Relaxed crystal structures

NaTl (P63/mmc), relaxed in r2SCAN:
{"group": "P6_3/mmc", "cell": {"a": 5.16, "c": 10.267}, "sites": [["Na", "4f", "1/3", "2/3", 0.5796], ["Tl", "2b", 0, 0, 0.25], ["Tl", "2c", "1/3", "2/3", 0.25]]}

NaTl2 (Fd-3m), relaxed in r2SCAN:
{"group": "Fd-3m", "origin": 2, "cell": {"a": 9.101}, "sites": [["Na", "8b", 0.375, 0.375, 0.375], ["Tl", "16c", 0, 0, 0]]}

NaTlPb2 (P4/mmm), relaxed in r2SCAN:
{"group": "P4/mmm", "cell": {"a": 4.82, "c": 4.97}, "sites": [["Na", "1a", 0, 0, 0], ["Tl", "1c", 0.5, 0.5, 0], ["Pb", "2e", 0, 0.5, 0.5]]}

NaTl3 (Fm-3m), relaxed in r2SCAN:
{"group": "Fm-3m", "cell": {"a": 7.678}, "sites": [["Na", "4a", 0, 0, 0], ["Tl", "4b", 0.5, 0.5, 0.5], ["Tl", "8c", 0.25, 0.25, 0.25]]}

NaTl2Pb (Fm-3m), relaxed in r2SCAN:
{"group": "Fm-3m", "cell": {"a": 7.755}, "sites": [["Na", "4a", 0, 0, 0], ["Pb", "4b", 0.5, 0.5, 0.5], ["Tl", "8c", 0.25, 0.25, 0.25]]}

NaTl3 (Pm-3m), relaxed in PBEsol:
{"group": "Pm-3m", "cell": {"a": 4.767}, "sites": [["Na", "1a", 0, 0, 0], ["Tl", "3c", 0, 0.5, 0.5]]}

NaTl2Bi (P4/mmm), relaxed in PBEsol:
{"group": "P4/mmm", "cell": {"a": 4.8, "c": 4.887}, "sites": [["Na", "1a", 0, 0, 0], ["Bi", "1c", 0.5, 0.5, 0], ["Tl", "2e", 0, 0.5, 0.5]]}

NaTl2Bi (P4/mmm), relaxed in r2SCAN:
{"group": "P4/mmm", "cell": {"a": 4.798, "c": 5.094}, "sites": [["Na", "1a", 0, 0, 0], ["Bi", "1c", 0.5, 0.5, 0], ["Tl", "2e", 0, 0.5, 0.5]]}

NaTl2Sb (P4/mmm), relaxed in r2SCAN:
{"group": "P4/mmm", "cell": {"a": 4.764, "c": 4.99}, "sites": [["Na", "1a", 0, 0, 0], ["Sb", "1c", 0.5, 0.5, 0], ["Tl", "2e", 0, 0.5, 0.5]]}

Na2Tl4PbBi (I4/mmm), relaxed in PBEsol:
{"group": "I4/mmm", "cell": {"a": 6.8, "c": 9.607}, "sites": [["Bi", "2a", 0, 0, 0], ["Pb", "2b", 0, 0, 0.5], ["Na", "4c", 0, 0.5, 0], ["Tl", "8f", 0.25, 0.25, 0.25]]}

Na2HgTl3Bi2 (Cmmm), relaxed in r2SCAN:
{"group": "Cmmm", "cell": {"a": 9.204, "b": 10.123, "c": 4.856}, "sites": [["Hg", "2a", 0, 0, 0], ["Tl", "2b", 0.5, 0, 0], ["Tl", "4e", 0.25, 0.25, 0], ["Bi", "4h", 0.2369, 0, 0.5], ["Na", "4j", 0, 0.2537, 0.5]]}

NaTl2Bi (F-43m), relaxed in r2SCAN:
{"group": "F-43m", "cell": {"a": 7.86}, "sites": [["Na", "4a", 0, 0, 0], ["Bi", "4c", 0.25, 0.25, 0.25], ["Tl", "4b", 0.5, 0.5, 0.5], ["Tl", "4d", 0.75, 0.75, 0.75]]}
